Relaxed structures: amorphous C70Si19H11 at 2.460 g/cm³

A learned potential made each cell by melting and quenching, and DFT then relaxed it at 0 K.

A cell of the glass, at a fixed density (C77H12Si21), relaxed in r2SCAN+rVV10:
110
Lattice="10.1009 0 0 0 10.1009 0 0 0 10.1009" pbc="T T T"
Si 5.374 0.96 0.006
C 9.481 2.332 0.01
H 9.83 3.347 0.13
H 1.723 1.885 0.211
H 9.447 7.911 0.195
C 4.017 8.344 0.225
C 3.02 9.441 0.156
C 4.847 6.137 0.35
C 7.348 7.791 0.387
C 3.548 0.749 0.512
C 5.787 3.579 0.555
C 7.333 6.2 0.57
C 3.778 7.061 0.585
H 2.11 9.187 0.729
C 2.622 6.204 0.885
C 8.363 0.409 0.965
C 8.839 1.714 1.066
C 6.055 2.278 1.138
C 9.784 5.507 1.124
C 5.971 5.927 1.299
C 5.928 4.511 1.522
C 8.374 5.462 1.457
H 3.49 0.902 1.594
C 7.071 8.546 1.609
H 9.59 8.597 1.845
C 0.566 4.756 1.94
C 7.471 9.847 1.907
H 8.696 2.252 1.984
Si 2.369 4.859 2.245
C 6.457 2.486 2.482
H 1.947 8.419 2.503
C 7.96 4.645 2.585
C 5.972 6.682 2.636
C 6.314 8.001 2.647
C 6.519 4.004 2.726
C 9.925 8.162 2.774
C 0.104 3.843 2.87
C 2.371 2.939 2.978
H 4.009 8.923 2.999
C 6.774 0.167 3.111
C 1.122 8.082 3.128
C 1.009 2.846 3.346
C 8.914 3.94 3.369
C 6.593 1.516 3.521
C 3.203 1.945 3.536
H 4.547 4.259 3.515
C 6.036 9.024 3.696
C 5.553 4.528 3.864
C 5.781 6.028 3.948
C 4.487 8.919 3.99
C 2.654 0.782 4.194
C 0.5 1.893 4.26
Si 8.959 7.629 4.302
C 1.322 0.805 4.643
C 8.647 3.343 4.63
Si 2.504 5.484 4.57
Si 4.293 7.039 4.662
Si 1.097 7.205 4.77
C 3.791 10.02 4.833
Si 4.425 1.663 4.856
C 9.352 2.124 4.933
C 6.221 1.853 4.959
Si 7.481 6.003 5.019
Si 7.378 9.171 5.052
Si 6.066 3.635 5.422
C 7.824 4.191 5.56
C 0.95 10.087 5.716
C 8.922 1.149 5.909
C 9.863 0.186 6.388
C 2.505 4.606 6.423
Si 1.872 8.643 6.362
C 3.844 2.521 6.473
Si 7.218 1.338 6.606
C 2.508 3.125 6.69
Si 4.063 9.715 6.735
C 4.826 3.671 6.898
C 3.949 4.931 6.987
Si 4.575 6.816 6.953
Si 6.923 6.907 7.109
Si 6.31 9.28 7.234
Si 7.955 3.578 7.412
C 1.587 5.294 7.447
C 3.967 1.389 7.556
C 1.761 2.412 7.616
C 9.776 3.722 7.589
C 0.233 5.038 7.677
C 9.717 9.518 7.663
C 0.389 2.579 7.915
Si 8.883 7.757 8.028
C 0.94 8.752 7.972
C 5.237 3.173 8.259
C 3.744 5.585 8.316
C 2.598 1.444 8.374
C 5.08 1.817 8.462
Si 2.369 9.721 8.53
C 2.324 5.81 8.553
H 0.893 7.866 8.613
C 9.58 5.937 8.664
C 9.371 0.33 8.811
Si 7.667 5.466 8.841
C 9.753 1.688 8.891
C 5.392 4.036 9.352
C 4.735 5.301 9.355
Si 5.761 8.769 9.634
C 1.716 6.005 9.846
C 8.563 8.34 9.787
C 2.729 1.83 9.88
C 8.718 9.818 9.889
H 3.17 2.829 9.995
C 0.273 5.913 9.951

A cell of the glass, at a fixed density (C75H12Si20), relaxed in r2SCAN+rVV10:
107
Lattice="9.9846 0 0 0 9.9846 0 0 0 9.9846" pbc="T T T"
C 3.251 0.207 0.103
C 8.577 0.56 0.065
C 5.245 7.412 0.153
C 5.593 3.546 0.25
C 4.398 0.956 0.444
C 9.587 2.777 0.441
C 5.272 5.975 0.415
Si 2.049 7.822 0.371
C 8.454 9.204 0.518
H 8.408 5.286 0.621
C 9.175 1.509 0.937
C 8.056 6.289 0.858
C 0.84 4.93 1.108
C 2.505 9.504 1.098
C 0.482 3.58 1.297
C 5.439 8.129 1.31
H 5.582 9.201 1.285
H 3.577 4.066 1.372
C 5.937 3.29 1.602
C 4.602 1.329 1.807
Si 6.459 5.902 1.8
C 8.669 8.882 1.794
Si 1.681 6.253 2.016
C 9.346 1.176 2.304
C 5.814 2.018 2.269
C 3.062 4.27 2.3
Si 8.832 7.108 2.316
C 2.575 0.099 2.373
C 0.95 2.948 2.474
C 3.46 1.194 2.612
C 6.374 4.249 2.583
C 5.644 7.406 2.6
C 8.92 9.861 2.815
C 0.219 1.955 3.076
C 3.028 5.416 3.133
C 2.21 3.384 3.153
C 0.47 7.062 3.18
H 8.985 4.166 3.313
C 6.429 2.085 3.561
Si 4.186 6.798 3.642
Si 7.18 7.879 3.608
C 2.982 2.073 3.741
C 1.976 9.733 3.716
C 6.696 3.552 3.773
Si 0.292 8.851 3.841
C 7.893 9.67 3.993
C 2.079 4.648 4.133
C 6.836 0.861 4.441
H 3.779 2.442 4.399
C 8.917 4.479 4.365
C 1.993 1.089 4.514
C 0.576 1.618 4.483
Si 0.456 5.708 4.455
Si 3.37 8.82 4.562
H 9.886 0.816 4.859
C 7.413 4.359 4.908
C 8.873 9.093 5.027
H 2.581 4.44 5.083
C 6.813 6.926 5.069
Si 5.478 9.658 5.129
H 7.257 1.274 5.367
C 9.19 3.441 5.369
C 0.387 2.672 5.487
C 6.8 5.613 5.472
Si 4.57 6.491 5.846
C 5.913 7.903 5.813
C 2.374 0.845 5.939
C 7.987 3.441 6.037
Si 1.267 6.456 6.447
C 3.179 9.65 6.388
C 4.632 0.261 6.649
C 1.153 2.8 6.584
H 4.562 1.355 6.667
C 5.984 5.518 6.703
Si 8.779 9.031 6.769
C 2.064 1.746 6.902
C 3.109 6.335 7.003
C 7.517 2.864 7.27
Si 0.855 4.358 7.445
C 5.607 4.4 7.518
Si 6.307 7.297 7.515
Si 0.781 8.368 7.666
C 2.533 9.155 7.696
C 6.287 3.206 7.87
C 7.509 9.787 7.892
C 3.312 5.288 8.036
C 7.859 8.063 8.027
H 8.519 4.948 8.051
Si 5.626 9.841 8.162
C 2.495 1.54 8.25
C 8.378 2.212 8.327
C 4.551 4.759 8.401
Si 3.368 7.679 8.39
C 9.374 4.504 8.564
C 2.733 0.289 8.701
C 2.174 4.776 8.732
C 8.191 0.864 8.75
C 5.129 8.027 8.758
H 2.62 2.377 8.918
C 9.094 3.147 9.143
C 5.765 2.563 9.167
C 5.329 1.274 9.342
C 0.474 7.469 9.347
H 2.441 4.027 9.472
Si 0.598 5.628 9.462
Si 8.596 7.647 9.62
C 5.054 4.788 9.757

A cell of the glass, at a fixed density (C76H12Si21), relaxed in r2SCAN+rVV10:
109
Lattice="10.0743 0 0 0 10.0743 0 0 0 10.0743" pbc="T T T"
C 5.998 7.089 0.001
Si 4.778 2.476 0.124
C 6.663 0.986 0.177
Si 4.353 4.699 0.188
C 8.336 6.626 0.153
H 0.437 6.406 0.284
C 4.672 6.494 0.47
C 8.596 2.46 0.629
C 10.023 2.977 0.629
C 6.65 9.594 0.559
H 4.047 0.009 0.881
C 9.616 6.304 0.905
C 7.115 6.809 1.008
C 0.748 1.749 1.217
C 5.937 1.852 1.383
H 4.613 6.667 1.55
H 0.324 9.468 1.647
Si 2.639 1.764 1.693
Si 9.762 4.557 1.741
Si 2.523 8.415 1.737
C 3.527 0.038 1.85
C 7.27 9.244 1.812
Si 7.485 2.68 2.076
C 7.136 7.851 2.162
H 9.26 0.633 2.256
C 0.79 8.817 2.383
C 10.048 1.344 2.478
Si 9.838 7.269 2.567
C 5.577 1.364 2.834
H 9.572 2.252 2.844
C 8.194 4.2 2.834
Si 7.107 5.707 2.776
C 4.652 0.071 2.941
C 3.573 2.968 2.867
C 7.61 9.994 2.968
C 3.053 4.259 3.155
C 8.086 7.256 3.223
Si 5.378 8.377 3.233
C 7.103 1.28 3.341
C 4.82 2.602 3.425
Si 1.273 4.585 3.43
C 0.787 0.879 3.614
Si 3.418 7.127 3.6
C 1.154 9.591 3.64
C 3.805 5.276 3.793
H 4.159 0.17 3.919
C 8.175 9.416 4.169
C 5.232 3.442 4.525
Si 9.015 4.124 4.538
Si 0.761 6.529 4.53
C 8.156 8.005 4.544
C 1.144 1.807 4.6
C 4.879 4.827 4.589
C 7.545 1.413 4.744
C 0.619 3.196 4.692
C 1.918 9.13 4.738
C 2.229 7.693 5.054
C 8.323 0.319 5.151
Si 6.354 8.076 5.243
C 2.168 1.408 5.496
C 2.524 0.042 5.566
C 5.887 2.982 5.706
Si 6.043 5.874 5.739
C 6.995 2.158 5.757
C 1.161 3.92 5.834
Si 9.324 7.498 6.034
H 0.588 4.762 6.192
C 2.905 2.368 6.264
Si 8.01 4.934 6.404
H 6.281 8.988 6.406
C 8.846 0.124 6.485
C 2.299 3.641 6.504
C 2.546 7.453 6.511
C 3.462 9.743 6.57
C 4.096 2.01 6.876
C 9.68 9.134 6.9
C 7.31 1.855 7.119
C 5.254 2.987 7.102
C 4.27 0.641 7.208
C 3.331 8.447 7.151
C 8.341 0.957 7.497
C 2.76 4.481 7.625
C 8.879 6.318 7.567
C 5.783 6.003 7.661
Si 1.915 6.16 7.785
C 6.287 2.255 7.907
Si 4.595 4.619 7.966
C 0.1 5.661 8.02
C 0.25 9.29 8.144
C 5.061 0.314 8.337
H 2.316 0.646 8.43
C 3.954 8.241 8.417
H 1.021 8.586 8.442
C 6.551 6.556 8.703
C 8.793 0.893 8.817
H 8.794 4.262 8.787
C 9.866 4.503 8.752
C 8.003 6.613 8.81
C 5.008 9.089 8.862
C 5.795 1.41 9.021
C 10.017 0.246 9.066
C 2.131 1.078 9.406
Si 2.388 3.811 9.409
C 0.578 3.717 9.573
Si 3.115 7.226 9.707
C 8.077 1.503 9.927
C 5.913 8.649 9.9
C 0.935 0.831 10.024
C 3.006 2.132 9.968

A cell of the glass, at a fixed density (C77H12Si21), relaxed in r2SCAN+rVV10:
110
Lattice="10.1009 0 0 0 10.1009 0 0 0 10.1009" pbc="T T T"
C 9.011 0.193 0
C 3.238 6.752 0.006
C 4.351 2.576 0.117
C 8.387 6.457 0.055
C 8.443 8.99 0.177
C 9.291 2.651 0.342
C 1.329 3.717 0.336
H 3.321 2.347 0.423
C 8.496 3.965 0.394
C 1.858 9.269 0.451
C 8.522 1.363 0.596
H 1.573 0.197 0.696
C 7.111 6.463 0.691
H 1.012 8.642 0.74
C 2.355 4.569 0.811
C 7.167 8.971 0.817
C 7.188 3.959 0.896
C 6.51 7.728 0.938
H 3.927 9.426 0.907
C 6.515 5.209 1.018
C 6.566 0.128 1.191
C 7.222 1.396 1.16
C 0.476 2.952 1.183
C 3.253 7.399 1.24
C 5.147 2.621 1.344
C 6.582 2.706 1.289
H 5.489 7.736 1.259
C 3.045 8.876 1.296
H 5.518 5.205 1.447
H 5.547 0.087 1.549
H 0.009 7.298 1.709
H 9.872 4.832 1.955
C 2.598 4.601 2.202
C 3.789 6.783 2.381
C 4.555 2.13 2.526
C 3.338 1.591 2.606
C 0.773 2.886 2.561
C 9.774 6.836 2.629
C 3.574 5.468 2.846
C 9.677 5.478 2.776
C 2.931 9.286 2.782
C 2.476 0.638 2.888
C 1.887 3.67 3.016
C 1.067 0.645 3.194
C 4.628 7.672 3.161
C 4.29 8.986 3.298
C 0.616 9.454 3.356
C 0.32 1.841 3.596
C 1.78 8.581 3.557
C 9.381 9.05 3.575
C 9.33 7.629 3.675
C 8.238 9.859 3.824
C 5.678 7.12 4.032
C 6.999 9.243 4.031
Si 5.405 2.122 4.203
C 4.039 5.209 4.177
C 6.804 7.834 4.347
C 2.314 3.507 4.364
Si 9.007 5.124 4.395
Si 8.719 1.465 4.462
Si 5.354 9.926 4.483
C 1.898 7.695 4.609
Si 7.321 3.4 4.798
C 3.383 4.21 4.909
C 5.01 6.119 4.882
C 9.321 7.008 5.029
Si 1.388 2.205 5.258
H 4.379 2.241 5.281
Si 3.593 7.451 5.496
C 0.723 7.367 5.559
Si 7.855 7.864 5.889
C 4.346 9.158 5.923
Si 2.69 0.183 6.056
Si 0.134 4.212 6.135
Si 8.688 0.184 6.543
Si 0.704 9.036 6.488
C 7.122 4.112 6.618
Si 5.852 5.705 6.592
Si 3.742 3.76 6.677
Si 1.353 6.15 6.884
C 8.621 4.002 7.115
C 3.164 6.577 7.129
C 6.631 7.313 7.192
C 4.134 5.411 7.534
Si 5.348 8.724 7.52
Si 1.876 2.847 7.73
C 7.257 0.851 7.796
C 5.008 2.908 7.812
C 6.466 3.297 7.773
C 7.471 2.218 8.027
C 8.701 2.931 8.019
C 6.117 0.159 8.158
H 7.078 7.133 8.18
Si 2.681 0.689 8.269
C 0.72 8.871 8.369
C 0.455 6.351 8.478
Si 9.966 0.538 8.586
H 6.603 3.988 8.624
Si 3.427 7.808 8.582
Si 4.801 1.288 8.746
C 3.89 4.791 8.905
C 10.1 7.636 8.894
C 9.798 2.612 8.966
C 4.39 3.52 9.05
C 0.77 3.744 9.011
C 2.093 9.138 9.031
C 0.043 5.142 9.075
C 8.987 7.72 9.77
C 9.023 5.18 9.945
C 3.153 5.385 9.962

A cell of the glass, at a fixed density (C77H12Si21), relaxed in r2SCAN+rVV10:
110
Lattice="10.1009 0 0 0 10.1009 0 0 0 10.1009" pbc="T T T"
Si 4.17 5.706 0.006
H 6.261 4.399 0.077
C 5.451 7.151 0.076
Si 1.679 6.1 0.155
C 8.967 8.117 0.324
C 3.606 9.793 0.517
C 4.709 1.825 0.645
C 6.202 1.562 0.655
C 0.187 5.236 0.721
Si 0.154 0.682 0.752
C 8.799 5.494 0.766
C 2.919 8.652 0.964
C 9.62 9.068 1.11
C 0.478 3.951 1.15
C 8.491 6.954 1.174
C 1.85 3.389 1.313
C 3.835 0.886 1.437
C 9.355 3.261 1.459
C 3.01 5.714 1.472
Si 6.634 7.487 1.479
H 7.316 3.982 1.558
C 9.138 1.924 1.652
C 8.343 4.326 1.7
Si 1.99 1.593 1.849
H 6.676 8.908 1.886
C 6.719 1.413 2.073
H 3.814 3.783 2.123
C 2.854 4.318 2.126
C 2.879 8.152 2.362
C 8 1.576 2.533
C 2.782 6.741 2.49
C 9.091 7.284 2.465
C 9.634 8.567 2.468
C 4.475 0.574 2.734
C 5.738 1.023 3.041
Si 5.944 6.246 3.228
Si 8.605 4.784 3.494
C 9.227 6.461 3.542
C 1.528 1.727 3.645
C 2.498 4.614 3.612
C 2.965 8.879 3.621
C 2.434 6.12 3.685
C 9.855 9.122 3.726
C 3.944 9.931 3.815
C 8.349 1.301 3.985
Si 0.062 0.776 4.21
C 6.922 4.958 4.163
H 2.322 1.283 4.263
C 6.036 0.599 4.402
Si 1.276 3.413 4.424
C 3.41 4.071 4.748
C 4.927 6.095 4.733
C 7.38 0.493 4.767
C 9.677 3.973 4.761
C 2.181 6.91 4.793
C 9.472 6.96 4.822
C 2.403 8.293 4.777
C 9.509 8.375 4.875
C 4.835 10.062 4.938
C 6.452 6.22 4.958
Si 6.333 3.51 5.09
H 4.399 6.965 5.123
C 4.469 4.791 5.216
Si 8.516 2.708 5.538
C 2.559 3.419 5.761
Si 0.056 5.496 5.873
C 1.791 6.254 6.041
C 7.798 9.891 5.958
C 2.141 9.015 6.096
C 9.134 9.186 6.094
C 4.584 9.824 6.341
Si 0.606 0.167 6.381
C 5.198 4.326 6.426
H 2.545 5.572 6.414
C 6.606 6.552 6.398
H 6.041 7.488 6.54
H 4.637 2.3 6.9
C 3.35 9.407 6.866
C 2.926 3.485 7.077
C 5.865 5.429 7.124
C 7.018 9.949 7.095
C 7.877 6.674 7.234
Si 1.422 7.627 7.23
C 4.455 3.295 7.319
C 5.611 10.07 7.332
H 8.239 5.639 7.378
Si 9.276 7.887 7.394
Si 8.826 2.929 7.956
C 2.023 4.027 8.118
Si 0.212 4.735 8.057
C 3.21 9.219 8.274
Si 10.007 1.032 8.529
C 5.907 5.527 8.454
C 7.473 7.227 8.581
C 5.305 0.145 8.719
C 2.279 8.26 8.729
Si 7.948 9.986 8.702
C 5.084 3.231 8.76
Si 6.78 2.431 9.1
C 2.698 5.078 9.096
C 6.331 6.752 9.066
C 8.461 8.233 9.058
C 4.041 9.849 9.229
C 5.461 4.545 9.429
C 6.458 0.618 9.539
C 4.189 2.547 9.74
Si 2.55 3.308 9.731
H 8.366 5.308 9.878
H 5.019 8.125 9.951
C 2.223 7.871 10.054
